Relaxed structures: P-4m2 InGaP2(112) [zincblende (110)] on Pna21 ZnGeN2(010)

2 cells of InGaP2(112) on 3 of ZnGeN2(010), with [1-10] along [100]; the film is strained by −3.1% and −3.5% in the plane and +2.5% along its normal. The learned potential PET-MAD placed the film on the substrate, for up to three pairs of terminations. DFT then relaxed up to 6 Å on each side of the interface, with the rest of the substrate held and the rest of the film rigid, and the same atoms of each slab alone.

The interface (22 Ga, 36 Ge, 22 In, 72 N, 44 P and 36 Zn atoms), relaxed in r2SCAN+rVV10:
232
Lattice="0 5.4392 0 -15.5458 0 0 0 0 53.76" pbc="T T F"
N -12.382 2.27 6.656
N -7.2 2.27 6.656
N -2.019 2.27 6.656
N -14.796 0.405 6.938
N -9.614 0.405 6.938
N -4.432 0.405 6.938
Zn -10.514 2.155 6.961
Zn -5.332 2.155 6.961
Zn -0.15 2.155 6.961
Ge -13.048 0.713 7.101
Ge -7.866 0.713 7.101
Ge -2.684 0.713 7.101
N -12.213 5.062 8.309
N -7.031 5.062 8.309
N -1.85 5.062 8.309
Zn -12.967 3.211 8.351
Zn -7.785 3.211 8.351
Zn -2.603 3.211 8.351
Ge -15.534 5.018 8.406
Ge -10.352 5.018 8.406
Ge -5.17 5.018 8.406
N -14.993 3.254 8.512
N -9.811 3.254 8.512
N -4.629 3.254 8.512
N -14.993 0.531 9.931
N -9.811 0.531 9.931
N -4.629 0.531 9.931
Ge -10.372 2.307 10.03
Ge -5.19 2.307 10.03
Ge -0.008 2.307 10.03
Zn -12.957 0.462 10.07
Zn -7.775 0.462 10.07
Zn -2.593 0.462 10.07
N -12.232 2.367 10.109
N -7.05 2.367 10.109
N -1.868 2.367 10.109
N -14.815 3.08 11.535
N -9.633 3.08 11.535
N -4.451 3.08 11.535
Ge -12.955 3.138 11.63
Ge -7.773 3.138 11.63
Ge -2.591 3.138 11.63
Zn -15.542 4.986 11.623
Zn -10.36 4.986 11.623
Zn -5.178 4.986 11.623
N -12.394 4.909 11.727
N -7.212 4.909 11.727
N -2.03 4.909 11.727
N -12.394 2.189 13.135
N -7.212 2.189 13.135
N -2.03 2.189 13.135
Ge -12.955 0.418 13.232
Ge -7.773 0.418 13.232
Ge -2.591 0.418 13.232
Zn -15.542 2.267 13.239
Zn -10.36 2.267 13.239
Zn -5.178 2.267 13.239
N -14.815 0.36 13.327
N -9.633 0.36 13.327
N -4.451 0.36 13.327
N -12.224 5.079 14.745
N -7.042 5.079 14.745
N -1.86 5.079 14.745
Zn -12.951 3.172 14.833
Zn -7.769 3.172 14.833
Zn -2.587 3.172 14.833
Ge -10.364 5.021 14.84
Ge -5.182 5.021 14.84
Ge 0 5.021 14.84
N -14.985 3.25 14.936
N -9.803 3.25 14.936
N -4.621 3.25 14.936
N -14.985 0.53 16.345
N -9.803 0.53 16.345
N -4.621 0.53 16.345
Zn -12.951 0.453 16.449
Zn -7.769 0.453 16.449
Zn -2.587 0.453 16.449
Ge -10.364 2.301 16.442
Ge -5.182 2.301 16.442
Ge 0 2.301 16.442
N -12.224 2.36 16.537
N -7.042 2.36 16.537
N -1.86 2.36 16.537
N -14.815 3.08 17.955
Ge -12.955 3.138 18.05
N -9.633 3.08 17.955
Ge -7.773 3.138 18.05
N -4.451 3.08 17.955
Ge -2.591 3.138 18.05
Zn -15.542 4.986 18.043
Zn -10.36 4.986 18.043
Zn -5.178 4.986 18.043
N -12.394 4.909 18.146
N -7.212 4.909 18.146
N -2.03 4.909 18.146
Ge -12.957 0.423 19.638
Ge -7.763 0.42 19.65
N -12.394 2.189 19.555
N -7.212 2.189 19.555
N -2.03 2.189 19.555
Zn -10.356 2.252 19.64
Zn -5.18 2.261 19.636
N -9.626 0.355 19.73
N -4.446 0.364 19.736
Ge -2.593 0.417 19.663
Zn -0.009 2.264 19.658
N -14.819 0.358 19.754
N -12.22 5.086 21.14
Zn -12.965 3.2 21.228
Zn -7.754 3.187 21.234
Ge -10.362 5 21.221
N -7.03 5.081 21.158
N -1.87 5.093 21.211
N -9.784 3.242 21.333
N -4.624 3.246 21.285
Zn -2.592 3.163 21.301
Ge -5.164 5.021 21.252
Ge -0.017 5.012 21.25
N -14.993 3.243 21.39
N -9.801 0.503 22.712
N -14.941 0.519 22.761
Zn -12.911 0.542 22.799
N -4.635 0.545 22.761
Ge -10.36 2.267 22.798
Ge -5.191 2.328 22.821
Zn -7.763 0.453 22.853
Ge -15.532 2.282 22.901
N -12.203 2.423 22.892
N -7.068 2.355 22.905
Zn -2.614 0.473 22.98
N -1.835 2.365 23.039
N -4.474 3.24 24.191
Zn -15.446 4.796 24.263
N -9.7 2.931 24.412
N -14.655 3.007 24.432
Zn -10.233 4.942 24.411
Zn -5.313 4.976 24.444
Ge -7.752 3.031 24.507
Ge -12.733 3.203 24.515
N -12.29 5.047 24.476
Ge -2.691 3.122 24.57
N -7.441 4.878 24.613
N -1.858 4.856 24.691
Ga -10.885 2.237 25.91
P -8.483 0.008 25.95
P -12.471 0.404 25.988
P -1.336 0.092 26.21
In -14.758 1.58 26.155
P -4.74 0.531 26.399
In -6.824 1.833 26.523
Ga -2.85 1.815 26.559
P -10.5 2.978 28.1
In -12.563 4.394 28.123
Ga -8.623 4.375 28.132
P -14.596 2.89 28.309
Ga -0.907 4.309 28.279
In -4.842 4.476 28.349
P -2.806 3.057 28.463
P -6.832 3.027 28.637
P -8.688 0.22 30.192
P -0.827 0.235 30.219
Ga -14.52 1.632 30.345
In -10.68 1.689 30.311
P -12.682 0.19 30.368
Ga -6.825 1.588 30.447
P -4.934 0.253 30.524
In -2.883 1.608 30.452
P -14.494 2.959 32.318
P -6.721 2.959 32.318
Ga -12.632 4.359 32.41
In -8.739 4.397 32.417
Ga -4.859 4.359 32.41
In -0.966 4.397 32.417
P -10.765 2.97 32.508
P -2.992 2.97 32.508
P -12.576 0.239 34.373
P -4.803 0.239 34.373
Ga -10.715 1.64 34.465
Ga -2.942 1.64 34.465
In -14.594 1.677 34.473
In -6.821 1.677 34.473
P -8.847 0.251 34.563
P -1.074 0.251 34.563
P -10.658 2.959 36.428
P -2.885 2.959 36.428
In -12.676 4.397 36.528
Ga -8.797 4.359 36.52
In -4.903 4.397 36.528
Ga -1.024 4.359 36.52
P -14.702 2.97 36.619
P -6.929 2.97 36.619
P -8.74 0.239 38.483
P -0.967 0.239 38.483
Ga -14.652 1.64 38.575
Ga -6.879 1.64 38.575
In -10.758 1.677 38.583
In -2.985 1.677 38.583
P -12.784 0.251 38.674
P -5.011 0.251 38.674
P -14.595 2.959 40.538
P -6.822 2.959 40.538
Ga -12.734 4.359 40.63
In -8.84 4.397 40.638
Ga -4.961 4.359 40.63
In -1.067 4.397 40.638
P -10.866 2.97 40.729
P -3.094 2.97 40.729
P -12.677 0.196 42.623
P -4.904 0.196 42.623
Ga -10.823 1.613 42.653
Ga -3.05 1.613 42.653
In -14.676 1.664 42.662
In -6.903 1.664 42.662
P -8.938 0.239 42.796
P -1.165 0.239 42.796
P -10.756 2.972 44.596
P -2.983 2.972 44.596
P -14.8 2.952 44.814
P -7.027 2.952 44.814
Ga -8.89 4.356 44.785
Ga -1.117 4.356 44.785
In -12.777 4.405 44.867
In -5.004 4.405 44.867
Ga -14.768 1.228 46.369
Ga -6.995 1.228 46.369
In -10.8 1.303 46.423
In -3.027 1.303 46.423
P -8.807 5.379 46.939
P -1.034 5.379 46.939
P -12.882 0.175 47.133
P -5.109 0.175 47.133

The strained slab of P-4m2 InGaP2(112) [zincblende (110)] alone (22 Ga, 22 In and 44 P atoms), relaxed in r2SCAN+rVV10:
88
Lattice="0 5.4392 0 -15.5458 0 0 0 0 34.56" pbc="T T F"
P -12.465 0.204 6.648
P -4.692 0.203 6.649
P -8.789 5.381 6.867
P -1.016 5.381 6.867
In -14.561 1.314 7.354
Ga -10.589 1.251 7.448
In -6.788 1.313 7.354
Ga -2.816 1.251 7.449
In -12.581 4.432 8.909
In -4.808 4.432 8.91
P -10.554 2.978 8.996
P -2.782 2.978 8.997
Ga -8.683 4.382 9.019
Ga -0.91 4.382 9.019
P -14.596 2.984 9.194
P -6.823 2.984 9.194
P -8.639 0.254 11.01
P -0.866 0.255 11.01
Ga -14.527 1.633 11.141
Ga -6.754 1.633 11.141
In -10.678 1.676 11.146
In -2.905 1.676 11.146
P -12.679 0.207 11.165
P -4.906 0.207 11.165
P -14.484 2.973 13.075
P -6.711 2.973 13.075
Ga -12.623 4.373 13.166
In -8.729 4.411 13.174
Ga -4.85 4.373 13.166
In -0.956 4.411 13.174
P -10.756 2.984 13.265
P -2.983 2.984 13.265
P -12.567 0.254 15.13
P -4.794 0.254 15.13
In -14.584 1.691 15.229
Ga -10.705 1.654 15.221
In -6.811 1.691 15.229
Ga -2.932 1.654 15.221
P -8.838 0.265 15.32
P -1.065 0.265 15.32
P -10.649 2.973 17.185
P -2.876 2.973 17.185
In -12.666 4.411 17.285
Ga -8.787 4.373 17.276
In -4.894 4.411 17.285
Ga -1.014 4.373 17.276
P -14.693 2.984 17.375
P -6.92 2.984 17.375
P -8.731 0.254 19.24
P -0.958 0.254 19.24
Ga -14.642 1.654 19.332
In -10.749 1.691 19.34
Ga -6.869 1.654 19.332
In -2.976 1.691 19.34
P -12.775 0.265 19.43
P -5.002 0.265 19.43
P -14.586 2.973 21.295
P -6.813 2.973 21.295
Ga -12.725 4.373 21.387
In -8.831 4.411 21.395
Ga -4.952 4.373 21.387
In -1.058 4.411 21.395
P -10.857 2.984 21.486
P -3.084 2.984 21.486
P -12.668 0.21 23.38
P -4.895 0.21 23.38
Ga -10.813 1.627 23.41
Ga -3.04 1.627 23.41
In -14.667 1.678 23.419
In -6.894 1.678 23.419
P -8.928 0.253 23.553
P -1.155 0.253 23.553
P -10.747 2.986 25.353
P -2.974 2.986 25.353
Ga -8.88 4.37 25.542
Ga -1.107 4.37 25.542
P -14.79 2.966 25.571
P -7.017 2.966 25.571
In -12.767 4.419 25.623
In -4.994 4.419 25.623
Ga -14.758 1.242 27.126
Ga -6.985 1.242 27.126
In -10.791 1.317 27.18
In -3.018 1.317 27.18
P -8.797 5.394 27.696
P -1.024 5.394 27.696
P -12.872 0.189 27.89
P -5.099 0.189 27.89

The interface (22 Ga, 36 Ge, 22 In, 72 N, 44 P and 36 Zn atoms), relaxed in r2SCAN+rVV10:
232
Lattice="0 5.4392 0 -15.5458 0 0 0 0 53.76" pbc="T T F"
N -14.841 3.039 6.703
N -9.659 3.039 6.703
N -4.477 3.039 6.703
Zn -10.479 4.74 7.022
Zn -5.297 4.74 7.022
Zn -0.115 4.74 7.022
N -12.385 4.91 6.955
N -7.203 4.91 6.955
N -2.021 4.91 6.955
Ge -13.172 3.295 7.111
Ge -7.99 3.295 7.111
Ge -2.808 3.295 7.111
N -12.376 2.18 8.327
N -7.195 2.18 8.327
N -2.013 2.18 8.327
Ge -12.966 0.425 8.432
Ge -7.784 0.425 8.432
Ge -2.602 0.425 8.432
Zn -10.367 2.222 8.382
Zn -5.185 2.222 8.382
Zn -0.003 2.222 8.382
N -14.823 0.347 8.537
N -9.641 0.347 8.537
N -4.459 0.347 8.537
N -12.231 5.092 9.961
N -7.049 5.092 9.961
N -1.867 5.092 9.961
N -14.995 3.241 10.141
Zn -12.961 3.19 10.089
N -9.813 3.241 10.141
Zn -7.779 3.19 10.089
N -4.631 3.241 10.141
Zn -2.597 3.19 10.089
Ge -10.369 5.018 10.068
Ge -5.187 5.018 10.068
Ge -0.005 5.018 10.068
N -14.985 0.53 11.56
N -9.803 0.53 11.56
N -4.621 0.53 11.56
Zn -12.951 0.453 11.664
Zn -7.769 0.453 11.664
Zn -2.587 0.453 11.664
Ge -10.364 2.301 11.656
Ge -5.182 2.301 11.656
Ge 0 2.301 11.656
N -12.224 2.36 11.752
N -7.042 2.36 11.752
N -1.86 2.36 11.752
N -14.815 3.08 13.169
N -9.633 3.08 13.169
N -4.451 3.08 13.169
Ge -12.955 3.138 13.265
Ge -7.773 3.138 13.265
Ge -2.591 3.138 13.265
Zn -15.542 4.986 13.257
Zn -10.36 4.986 13.257
Zn -5.178 4.986 13.257
N -12.394 4.909 13.361
N -7.212 4.909 13.361
N -2.03 4.909 13.361
N -12.394 2.189 14.77
N -7.212 2.189 14.77
N -2.03 2.189 14.77
Ge -12.955 0.418 14.866
Ge -7.773 0.418 14.866
Ge -2.591 0.418 14.866
Zn -15.542 2.267 14.873
Zn -10.36 2.267 14.873
Zn -5.178 2.267 14.873
N -14.815 0.36 14.961
N -9.633 0.36 14.961
N -4.451 0.36 14.961
N -12.224 5.079 16.379
N -7.042 5.079 16.379
N -1.86 5.079 16.379
Zn -12.951 3.172 16.467
Zn -7.769 3.172 16.467
Zn -2.587 3.172 16.467
Ge -10.364 5.021 16.474
Ge -5.182 5.021 16.474
Ge 0 5.021 16.474
N -14.985 3.25 16.571
N -9.803 3.25 16.571
N -4.621 3.25 16.571
N -14.985 0.53 17.98
N -9.803 0.53 17.98
N -4.621 0.53 17.98
Zn -12.951 0.453 18.083
Zn -7.769 0.453 18.083
Zn -2.587 0.453 18.083
Ge -10.364 2.301 18.076
Ge -5.182 2.301 18.076
Ge 0 2.301 18.076
N -12.224 2.36 18.171
N -7.042 2.36 18.171
N -1.86 2.36 18.171
N -14.815 3.08 19.589
N -9.633 3.08 19.589
N -4.451 3.08 19.589
Ge -12.962 3.139 19.684
Ge -7.772 3.144 19.679
Ge -2.589 3.145 19.665
N -2.041 4.915 19.749
Zn -10.364 4.975 19.655
Zn -5.156 4.989 19.701
Zn -0.006 4.986 19.697
N -12.395 4.909 19.773
N -7.192 4.91 19.771
N -2.024 2.195 21.137
Ge -7.772 0.434 21.249
N -12.407 2.201 21.202
N -7.198 2.2 21.185
Ge -12.967 0.426 21.259
N -9.623 0.363 21.325
Ge -2.556 0.426 21.274
Zn -10.374 2.246 21.276
Zn -5.162 2.257 21.311
Zn 0.001 2.262 21.328
N -14.812 0.34 21.427
N -4.433 0.353 21.449
N -1.825 5.064 22.734
Zn -2.612 3.2 22.821
Ge -10.327 4.983 22.819
N -12.188 5.108 22.769
N -7.066 5.116 22.787
Zn -12.921 3.229 22.926
N -9.8 3.218 22.918
Zn -7.782 3.209 22.859
Ge -15.536 4.96 22.948
Ge -5.21 5.007 22.94
N -14.924 3.207 23.062
N -4.675 3.231 23.061
Zn -12.867 0.762 24.243
N -9.793 0.498 24.311
N -1.905 2.3 24.346
Zn -7.8 0.618 24.395
N -14.827 0.482 24.465
N -4.854 0.485 24.546
Zn -2.648 0.569 24.508
Ge -0.125 2.204 24.499
Ge -10.173 2.345 24.607
Ge -5.197 2.313 24.613
N -12.134 2.489 24.698
N -7.11 2.522 24.711
P -7.515 3.741 25.92
In -2.134 4.122 25.91
P -12.284 3.549 26.053
In -9.992 4.708 26.134
Ga -14.244 4.975 26.189
Ga -5.527 5.006 26.255
P -4.283 3.111 26.561
P -15.507 3.172 26.572
Ga -11.995 2.178 28.12
In -7.981 2.307 28.089
P -13.744 0.63 28.191
P -6.085 0.678 28.221
P -10.031 0.778 28.189
P -2.365 0.306 28.299
Ga -4.103 1.83 28.519
In -0.407 1.767 28.573
P -11.809 3.349 30.183
Ga -10.002 4.859 30.24
P -4.123 3.349 30.29
In -13.854 4.724 30.34
In -6.176 4.75 30.341
P -8.205 3.348 30.385
Ga -2.257 4.735 30.366
P -0.378 3.346 30.488
P -9.954 0.618 32.297
P -2.181 0.618 32.297
Ga -8.092 2.018 32.388
Ga -0.319 2.018 32.388
In -11.971 2.056 32.396
In -4.199 2.056 32.396
P -13.998 0.629 32.487
P -6.225 0.629 32.487
P -8.036 3.337 34.351
P -0.263 3.337 34.351
Ga -13.947 4.738 34.443
Ga -6.175 4.738 34.443
P -12.08 3.349 34.542
P -4.307 3.349 34.542
In -10.054 4.775 34.451
In -2.281 4.775 34.451
P -13.891 0.618 36.407
P -6.118 0.618 36.407
Ga -12.029 2.018 36.498
Ga -4.257 2.018 36.498
In -8.136 2.056 36.506
In -0.363 2.056 36.506
P -10.162 0.629 36.597
P -2.389 0.629 36.597
P -11.973 3.337 38.462
P -4.2 3.337 38.462
Ga -10.112 4.738 38.553
Ga -2.339 4.738 38.553
In -13.991 4.775 38.561
In -6.218 4.775 38.561
P -8.244 3.349 38.652
P -0.471 3.349 38.652
P -10.055 0.618 40.517
P -2.282 0.618 40.517
Ga -8.194 2.018 40.608
Ga -0.421 2.018 40.608
In -12.073 2.056 40.616
In -4.3 2.056 40.616
P -14.099 0.629 40.707
P -6.326 0.629 40.707
P -8.137 3.294 42.602
P -0.364 3.294 42.602
Ga -14.056 4.711 42.631
Ga -6.283 4.711 42.631
In -10.136 4.762 42.64
In -2.363 4.762 42.64
P -12.17 3.337 42.774
P -4.398 3.337 42.774
P -13.989 0.631 44.575
P -6.216 0.631 44.575
P -10.259 0.611 44.792
P -2.487 0.611 44.792
Ga -12.122 2.015 44.763
Ga -4.35 2.015 44.763
In -8.236 2.064 44.845
In -0.464 2.064 44.845
Ga -10.228 4.326 46.347
Ga -2.455 4.326 46.347
In -14.033 4.401 46.401
In -6.26 4.401 46.401
P -12.04 3.038 46.918
P -4.267 3.038 46.918
P -8.342 3.273 47.111
P -0.569 3.273 47.111
